Relaxed structures: amorphous C55Si20N15H10 at 2.856 g/cm³

A learned potential made each cell by melting and quenching, and DFT then relaxed it at 0 K.

A cell of the glass, at a fixed density (C61H11N17Si22), relaxed in r2SCAN+rVV10:
111
Lattice="9.7614 0 0 0 9.7614 0 0 0 9.7614" pbc="T T T"
C 6.922 7.879 0.066
N 3.924 3.623 0.409
H 2.589 8.752 0.441
H 3.179 6.203 0.534
C 0.95 0.389 0.561
C 8.63 1.776 0.595
C 8.243 7.197 0.581
C 1.559 8.856 0.762
N 6.167 5.323 0.875
C 9.324 0.642 0.988
C 7.301 2.195 1.145
C 0.833 7.769 1.174
C 4.752 0.568 1.289
C 9.187 8.077 1.297
C 6.223 8.375 1.308
Si 0.472 4.597 1.367
C 2.798 6.02 1.536
C 4.859 8.875 1.537
C 3.489 1.228 1.599
C 1.299 6.347 1.556
C 8.655 9.302 1.623
Si 3.121 4.16 1.837
Si 7.547 5.937 1.764
N 1.523 3.436 2.125
N 8.714 4.715 2.12
C 7.239 9.225 2.111
Si 6.325 1.029 2.201
H 4.735 6.425 2.348
C 3.807 8.319 2.311
C 3.72 6.81 2.51
C 2.64 0.785 2.565
Si 7.982 3.283 2.618
H 0.98 6.322 2.616
C 2.914 9.19 2.996
Si 1.144 1.973 3.155
N 9.094 2.227 3.372
N 7.365 6.637 3.378
C 3.885 3.885 3.521
N 5.773 1.563 3.713
Si 7.155 8.321 3.719
H 3.333 2.956 3.774
N 6.88 3.956 3.774
C 3.258 6.429 3.941
C 2.116 8.651 4.109
Si 5.438 3.19 4.203
C 3.112 4.955 4.23
C 2.049 7.219 4.253
N 5.574 8.488 4.414
C 0.852 9.342 4.39
Si 7.108 5.452 4.589
C 0.912 6.665 4.787
Si 5.485 0.376 4.909
C 0.902 0.968 4.902
Si 8.851 1.425 4.897
C 9.504 8.683 4.863
C 2.019 4.539 4.965
C 8.217 9.373 5.005
C 0.902 5.338 5.097
Si 4.683 7.153 5.084
C 9.53 7.363 5.242
H 2.196 2.448 5.536
N 5.688 5.854 5.478
N 3.994 0.738 5.664
C 9.575 4.658 5.653
C 1.716 3.373 5.801
N 5.154 3.258 5.918
Si 3.037 9.098 5.852
C 0.205 3.432 6.047
C 8.318 5.313 5.982
C 8.637 6.778 6.16
C 6.594 0.647 6.319
C 1.11 0.822 6.384
N 3.848 7.746 6.437
C 7.539 9.438 6.358
C 9.054 2.38 6.62
Si 5.034 4.801 6.663
Si 4.506 1.93 6.808
C 1.678 9.404 6.901
H 1.066 6.668 7.074
N 3.493 5.216 7.202
C 0.35 1.569 7.267
C 8.211 7.376 7.39
Si 2.489 3.863 7.465
C 7.69 8.647 7.518
C 6.035 1.154 7.557
Si 7.722 4.559 7.626
Si 3.235 6.813 7.824
C 1.08 8.612 7.813
N 3.419 2.512 7.899
C 8.126 2.687 7.881
C 1.326 7.165 8.037
N 6.034 4.894 8.144
C 6.9 2.068 8.292
H 0.217 9.062 8.304
H 4.912 9.172 8.3
H 1.577 4.266 8.519
C 5.688 0.11 8.619
C 0.555 1.846 8.592
C 9.02 4.968 8.775
Si 9.308 6.713 8.785
C 7.05 9.066 8.835
N 4.297 7.106 9.051
C 9.139 2.586 9.174
H 7.718 0.038 9.301
Si 5.776 6.502 9.327
C 1.578 1.302 9.462
C 9.538 3.994 9.519
Si 3.396 1.967 9.596
C 6.311 2.273 9.648
C 5.18 1.094 9.665
Si 5.527 3.995 9.756

A cell of the glass, at a fixed density (C58H11N15Si21), relaxed in r2SCAN+rVV10:
105
Lattice="9.5703 0 0 0 9.5703 0 0 0 9.5703" pbc="T T T"
C 0.028 0.162 0.009
C 2.068 8.402 0.111
C 2.392 1.905 0.153
C 5.017 5.511 0.3
Si 8.486 4.164 0.39
Si 2.155 6.589 0.466
H 7.189 8.847 0.523
C 5.897 0.93 0.608
C 8.623 1.007 0.577
C 0.802 3.545 0.746
H 5.134 4.517 0.767
C 6.214 6.374 0.847
C 1.039 9.189 0.79
H 0.4 2.563 1.043
C 6.296 2.286 1.095
C 3.814 6.071 1.06
C 6.749 9.448 1.317
H 5.467 2.945 1.373
C 7.42 5.518 1.399
C 2.605 1.739 1.57
N 0.933 6.323 1.644
Si 8.879 6.762 1.566
H 3.339 9.281 1.67
C 7.937 0.776 1.836
C 5.569 7.272 1.824
C 1.238 0.015 2.117
C 2.721 0.403 2.247
C 7.255 2.09 2.241
C 1.565 3.89 2.158
C 4.272 6.791 2.171
C 5.987 8.546 2.222
C 8.086 3.357 2.261
C 2.561 2.901 2.366
C 7.206 4.559 2.472
N 8.696 7.788 2.938
Si 9.103 9.454 2.952
Si 1.408 5.567 3.124
H 6.704 1.954 3.18
Si 9.546 3.578 3.209
C 3.607 7.346 3.326
C 5.648 8.812 3.544
Si 3.851 3.298 3.565
C 6.424 4.445 3.601
N 5.055 4.571 3.792
C 2.391 7 3.845
Si 3.312 0.348 3.976
C 9.292 5.213 3.991
C 4.414 8.337 4.078
N 4.312 1.749 4.254
N 0.551 2.497 4.398
Si 8.718 6.916 4.431
N 8.302 0.341 4.468
C 7.141 4.037 4.783
N 3.002 4.1 4.825
C 1.702 7.849 4.826
Si 6.846 9.131 4.92
C 1.878 9.204 4.969
C 8.427 4.533 5.096
H 4.41 8.097 5.145
N 7.265 7.458 5.22
Si 9.201 1.417 5.365
Si 1.825 3.052 5.43
Si 4.512 4.658 5.597
C 0.639 7.184 5.622
Si 5.162 1.903 5.738
C 6.285 3.398 5.78
H 0.962 6.148 5.782
C 1.114 0.409 6.021
N 5.849 0.367 6.111
C 2.133 1.463 6.351
N 5.042 6 6.5
Si 6.581 6.754 6.607
N 1.169 3.994 6.67
Si 9.063 4.038 6.745
C 8.293 2.225 6.793
H 3.065 8.434 6.782
C 0.335 7.8 6.935
C 6.97 2.872 6.961
C 0.516 9.138 7.101
C 4.125 2.487 7.305
N 3.879 3.993 7.316
C 2.942 1.576 7.412
Si 5.316 9.226 7.632
C 3.63 8.434 7.721
N 6.46 8.042 7.811
C 7.251 5.645 7.872
H 3.767 7.375 7.942
C 8.758 1.514 7.962
Si 2.204 4.312 7.996
Si 5.454 4.925 8.029
C 0 0.386 8.161
C 8.594 5.002 8.169
C 6.301 3.104 8.251
Si 0.117 6.519 8.26
C 5.005 2.299 8.5
N 1.748 5.883 8.536
C 2.719 0.949 8.708
C 2.808 9.096 8.774
C 5.343 0.917 8.947
Si 7.146 7.071 8.985
C 8.128 1.822 9.194
H 4.49 2.801 9.325
C 1.826 3.154 9.329
C 7.14 2.852 9.461
N 8.75 7.341 9.521

A cell of the glass, at a fixed density (C60H11N17Si22), relaxed in r2SCAN+rVV10:
110
Lattice="9.737 0 0 0 9.737 0 0 0 9.737" pbc="T T T"
C 8.741 4.993 0.132
C 7.454 8.517 0.069
C 1.6 4.702 0.189
C 6.515 6.063 0.175
Si 8.451 2.454 0.433
Si 6.326 0.235 0.489
C 3.951 7.581 0.716
N 0.412 2.03 0.753
C 5.718 3.793 0.928
H 4.779 4.348 0.937
C 2.76 8.454 0.869
Si 3.299 0.551 1.064
C 8.279 7.842 1.148
N 7.455 1.325 1.245
C 8.238 4.133 1.246
H 1.751 4.952 1.235
C 9.634 8.129 1.156
H 5.509 2.8 1.308
N 4.933 0.348 1.49
C 6.617 6.078 1.668
C 6.811 4.488 1.803
H 8.961 4.187 2.04
C 4.337 7.072 1.959
C 7.851 6.863 2.079
C 0.743 7.517 2.087
C 2.121 7.986 2.132
Si 0.691 1.756 2.416
C 5.452 6.522 2.456
N 2.319 0.985 2.576
C 3.104 7.076 2.664
Si 7.73 1.276 2.925
C 2.806 3.792 3.015
C 0.328 6.579 3.02
Si 5.167 0.458 3.165
C 8.665 6.385 3.157
N 9.339 0.775 3.301
C 0.505 3.346 3.314
C 6.589 4.053 3.301
C 1.541 4.307 3.291
C 5.197 3.433 3.438
C 4.051 4.28 3.399
Si 2.402 9.181 3.465
N 6.725 0.033 3.559
C 2.817 6.21 3.586
C 4.872 2.112 3.65
Si 3.079 2.217 3.689
C 7.658 2.973 3.746
C 1.415 5.753 3.747
C 9.046 3.569 3.946
C 5.384 6.284 3.94
N 4.038 9.181 3.948
C 4.025 5.513 4.113
C 6.584 5.284 4.373
C 8.073 5.818 4.469
N 1.323 9.022 4.702
Si 9.578 0.105 4.891
Si 4.653 7.861 4.895
C 9.014 4.611 4.984
N 8.343 8.729 5.192
Si 6.89 9.558 5.243
H 1.368 1.508 5.331
C 2.284 2.079 5.329
Si 7.07 2.853 5.512
Si 0.835 5.487 5.454
C 6.285 4.674 5.804
Si 8.447 7.189 5.839
N 3.255 7.34 5.788
Si 3.641 5.676 5.907
Si 1.715 8.027 6.015
N 5.695 8.637 6.006
N 6.863 1.29 6.123
C 3.288 1.534 6.23
N 0.399 6.937 6.24
C 8.543 3.851 6.251
H 4.819 3.199 6.387
N 2.181 4.93 6.357
C 9.517 0.894 6.608
C 5.22 5.354 6.596
Si 2.324 3.323 6.713
C 7.445 4.63 6.774
C 4.044 2.665 6.921
C 3.214 0.432 7.02
H 7.614 7.182 7.022
Si 9.399 2.599 7.298
C 1.965 9.346 7.316
Si 4.859 9.203 7.385
C 0.554 0.048 7.503
Si 7.506 0.922 7.736
C 5.753 5.686 7.818
N 1.245 2.859 7.914
C 7.097 5.203 7.935
C 3.816 8.018 8.215
C 2.521 8.459 8.328
Si 4.215 1.64 8.391
C 5.732 0.664 8.543
N 8.189 2.339 8.503
H 0.324 5.792 8.501
C 9.548 9.125 8.57
C 8.175 9.175 8.655
C 5.414 6.295 9.034
C 7.575 5.498 9.209
C 4.373 7.208 9.239
C 0.266 5.181 9.401
H 2.398 5.196 9.356
H 6.746 7.816 9.352
C 1.84 8.366 9.515
Si 1.638 2.86 9.577
H 6.044 3.689 9.625
N 3.105 1.854 9.699
C 0.52 8.578 9.673

A cell of the glass, at a fixed density (C59H10N16Si22), relaxed in r2SCAN+rVV10:
107
Lattice="9.6814 0 0 0 9.6814 0 0 0 9.6814" pbc="T T T"
C 3.32 3.848 0.173
C 1.876 3.172 0.324
C 0.039 7.566 0.277
C 1.757 9.483 0.546
Si 7.922 7.755 0.565
C 4.929 1.522 0.723
C 3.638 1.118 0.751
Si 8.396 4.673 0.79
N 7.452 6.129 0.934
Si 5.794 5.995 1.317
C 0.761 6.822 1.406
H 5.944 3.61 1.539
C 3.868 3.974 1.519
C 2.029 7.005 1.534
C 3.328 7.091 1.478
Si 7.297 0.884 1.737
H -0.001 1.983 1.836
N 7.873 8.902 1.825
C 1.755 2.985 1.891
C 2.033 9.593 1.858
C 3.144 0.718 1.982
C 5.646 1.508 1.959
C 5.216 4.296 2.021
C 2.822 3.739 2.417
N 8.825 4.53 2.466
C 4.108 7.685 2.516
C 0.671 2.275 2.669
C 5.38 7.281 2.651
Si 0.242 5.793 2.881
Si 9.143 8.639 3.015
C 1.179 9.343 2.951
C 4.96 1.668 3.147
C 3.691 1.113 3.175
H 3.577 8.211 3.301
C 7.912 1.502 3.368
C 0.656 0.981 3.506
Si 8.841 3.152 3.472
C 2.916 4.622 3.549
C 5.298 4.117 3.561
N 9.227 7.09 3.793
H 6.778 8.427 3.794
H 6.237 4.579 3.874
C 8.899 0.527 3.984
C 1.683 5.26 4.012
C 6.088 7.594 3.964
C 4.146 4.902 4.089
C 5.297 2.602 4.225
C 1.707 0.281 4.292
C 3.03 0.834 4.319
H 2.002 6.267 4.34
H 6.722 6.751 4.266
Si 6.977 2.101 4.858
N 8.028 3.5 5.021
C 5.148 7.965 5.103
C 4.421 5.612 5.293
C 4.388 2.426 5.416
Si 9.586 7.017 5.468
C 3.71 1.084 5.586
C 4.301 7.036 5.613
Si 8.336 9.55 5.691
H 6.014 4.418 5.787
Si 1.334 4.533 5.767
N 1.385 7.815 6.016
Si 1.368 9.561 6.025
Si 5.209 9.608 6.008
N 9.562 5.423 6.056
C 6.851 0.731 6.16
N 8.308 7.873 6.172
C 4.289 3.371 6.337
C 5.061 4.649 6.278
C 1.3 2.917 6.437
Si 8.228 4.445 6.498
N 9.594 0.484 6.592
N 2.517 5.422 6.724
Si 2.789 7.119 6.692
C 2.761 0.843 6.784
Si 9.607 2.111 7.107
C 2.299 2.245 7.404
N 7.265 5.585 7.399
N 8.262 3.101 7.524
C 3.391 3.267 7.505
Si 8.07 7.071 7.693
C 2.915 4.643 7.762
N 5.074 9.539 7.754
Si 5.763 4.995 8.023
H 0.881 6.76 8.14
Si 3.445 9.466 8.141
Si 6.693 0.131 8.165
N 3.066 7.765 8.258
H 8.696 9.642 8.598
C 5.567 3.222 8.742
C 4.169 3.461 8.737
C 9.679 6.579 8.74
N 7.275 8.232 8.705
C 0.287 1.637 8.913
C 9.611 0.242 9.04
C 1.754 1.978 8.971
C 2.594 5.032 9.142
Si 8.41 2.684 9.208
C 0.067 5.171 9.333
N 5.178 6.037 9.329
C 5.872 2.095 9.436
Si 3.566 6.585 9.424
C 2.611 0.75 9.456
C 7.16 1.38 9.521
C 1.239 4.513 9.461
C 0.601 8.931 9.653

A cell of the glass, at a fixed density (C61H11N17Si22), relaxed in r2SCAN+rVV10:
111
Lattice="9.7614 0 0 0 9.7614 0 0 0 9.7614" pbc="T T T"
C 7.712 7.41 0.217
C 9.152 3.971 0.291
N 3.785 4.282 0.271
Si 2.885 5.713 0.268
Si 7.388 3.183 0.382
C 8.178 6.135 0.534
C 0.066 0.24 0.589
Si 3.848 8.596 0.675
C 9.665 1.603 0.765
Si 5.551 1.185 0.868
H 1.287 3.447 0.868
C 0.685 7.78 1.019
N 5.428 9.236 0.997
N 7.156 1.635 1.08
N 3.806 6.929 1.109
C 0.54 4.135 1.317
N 6.373 4.272 1.261
C 1.432 5.398 1.385
Si 2.807 1.52 1.647
Si 4.759 3.939 1.634
Si 6.716 8.292 1.579
C 9.741 8.923 1.568
N 2.885 9.55 1.759
C 4.475 2.206 1.919
C 0.873 6.66 1.917
Si 7.244 5.544 2.008
C 9.562 1.97 2.248
H 2.126 5.071 2.181
N 6.189 6.873 2.427
Si 7.765 1.418 2.624
C 0.204 3.357 2.553
Si 4.517 6.559 2.677
C 8.955 8.693 2.741
N 4.367 4.888 3.022
C 7.647 9.342 2.964
H 7.992 5.041 3.171
C 0.478 6.692 3.259
Si 3.333 9.07 3.373
C 1.241 3.479 3.492
H 6.884 3.488 3.5
Si 4.907 1.949 3.636
C 2.106 2.273 3.605
C 9.189 7.572 3.58
C 4.807 0.2 3.707
Si 0.857 0.905 3.662
C 6.815 2.452 3.837
N 3.574 7.433 3.814
C 1.697 4.615 4.078
N 1.908 9.388 4.177
C 6.982 9.017 4.263
Si 3.432 4.413 4.424
C 1.027 5.888 4.418
C 3.346 2.563 4.535
C 8.319 7.147 4.625
C 5.785 9.604 4.606
H 9.436 3.267 4.857
Si 2.537 6.878 5.118
C 7.24 7.911 5.064
N 0.056 0.541 5.236
C 7.461 2.336 5.232
H 5.378 4.04 5.239
C 8.545 5.967 5.378
H 7.398 1.279 5.493
C 0.061 5.554 5.581
C 8.884 2.785 5.659
N 3.523 5.596 5.696
Si 1.535 9.487 5.819
C 5.44 0.028 5.961
C 9.356 1.465 6.089
Si 6.018 2.98 6.06
C 6.302 7.525 6.143
C 7.502 5.474 6.226
Si 3.388 2.056 6.325
N 1.97 7.926 6.423
C 5.15 1.378 6.567
C 6.374 6.217 6.631
C 5.522 8.614 6.687
N 2.231 0.917 6.869
C 8.949 3.627 6.988
C 7.644 4.347 7.013
C 0.181 4.861 6.969
H 9.196 7.571 6.964
H 1.185 4.52 7.208
Si 3.783 5.11 7.279
C 9.195 1.297 7.432
N 3.327 3.434 7.415
C 6.376 3.972 7.605
C 5.61 5.349 7.649
C 5.935 1.374 7.942
C 8.916 7.099 7.895
C 9.101 0.055 8.132
C 9.231 2.536 8.081
C 9.32 5.777 8.137
Si 2.346 7.639 8.122
C 5.222 8.718 8.134
C 6.458 9.737 8.233
N 2.816 6.038 8.342
C 7.811 9.238 8.314
Si 2.294 0.504 8.564
C 6.449 2.801 8.567
H 5.541 7.794 8.62
C 3.663 8.92 8.645
H 5.736 5.754 8.664
C 8.065 7.852 8.713
C 5.21 2.042 9.043
Si 3.634 2.928 9.026
C 0.595 9.452 9.065
C 9.461 2.65 9.436
C 8.902 5.291 9.392
C 1.051 8.039 9.428
N 2.535 1.795 9.675

A cell of the glass, at a fixed density (C58H11N15Si21), relaxed in r2SCAN+rVV10:
105
Lattice="9.5703 0 0 0 9.5703 0 0 0 9.5703" pbc="T T T"
Si 1.06 1.975 0.39
H 6.096 2.688 0.435
C 8.382 4.013 0.52
H 0.351 5.516 0.53
N 2.552 1.166 0.65
C 0.2 4.458 0.615
H 7.831 4.954 0.567
C 8.15 7.863 0.652
Si 8.063 0.2 0.801
C 5.633 7.381 0.804
C 1.019 8.067 0.796
C 1.33 3.73 0.906
C 4.536 6.342 1.018
C 6.996 7.07 1.19
Si 5.373 9.159 1.244
N 9.406 1.123 1.288
C 3.829 3.937 1.441
C 2.428 4.499 1.391
C 9.406 7.503 1.373
H 1.712 8.632 1.397
C 4.897 4.993 1.468
N 6.785 0.347 1.942
C 2.327 5.76 2.021
C 7.112 6.015 2.012
C 6.091 4.965 2.099
C 3.492 6.516 2.082
Si 3.13 1.177 2.303
Si 8.334 3.76 2.44
C 9.504 6.602 2.366
N 4.264 9.493 2.487
C 3.929 2.95 2.709
C 8.371 5.708 2.688
Si 0.2 1.193 2.947
H 5.79 1.914 2.978
C 1.218 6.148 2.969
C 6.43 3.947 3.098
N 1.788 0.637 3.285
N 0.047 2.853 3.333
C 5.376 2.856 3.305
H 5.028 6.413 3.452
C 4.009 6.84 3.458
Si 7.019 0.287 3.68
N 8.728 0.248 3.902
Si 4.471 8.547 3.908
C 3.178 3.376 4
C 1.023 5.231 4.113
C 8.276 5.595 4.128
Si 1.371 3.511 4.283
C 6.184 4.866 4.298
C 1.739 6.478 4.43
N 6.135 8.519 4.364
C 3.243 6.178 4.624
C 9.336 5.174 4.792
C 7.092 5.677 4.832
H 8.633 7.486 4.789
Si 1.828 9.308 4.801
C 5.225 2.953 4.867
C 3.636 4.687 4.875
C 5.139 4.444 5.153
N 3.516 9.218 5.169
C 3.781 2.618 5.272
C 1.104 7.626 5.328
Si 6.56 1.827 5.489
Si 8.912 0.665 5.577
H 3.553 6.678 5.557
C 9.111 7.591 5.765
N 1.004 0.802 5.856
Si 6.573 8.016 5.982
Si 3.963 0.991 6.131
C 3.191 3.863 6.144
N 8.146 2.089 6.197
C 1.684 3.573 6.192
C 9.394 5.198 6.19
C 7.078 6.212 6.201
H 1.679 7.6 6.27
C 8.266 8.776 6.431
C 8.591 6.343 6.648
N 5.588 0.97 6.654
C 0.929 4.694 6.813
H 5.441 8.153 6.92
Si 1.571 1.912 7.015
Si 5.682 5.008 7.066
C 3.727 4.472 7.509
N 3.045 1.21 7.566
C 1.515 5.608 7.725
Si 8.458 2.111 7.925
C 2.883 5.676 7.864
C 8.073 8.897 7.925
H 8.51 4.433 8.026
C 8.955 6.742 8.024
C 3.424 6.958 8.224
Si 5.901 1.099 8.326
N 0.536 1.921 8.34
C 6.503 3.827 8.254
C 0.707 6.634 8.323
C 7.634 0.605 8.609
C 7.907 3.718 8.586
Si 5.133 6.682 8.728
C 8.253 7.799 8.702
C 2.674 8.037 8.653
Si 3.216 0.184 8.954
C 5.711 2.829 8.974
Si 3.977 3.414 9.107
C 1.38 7.647 9.136
N 4.873 0.231 9.325
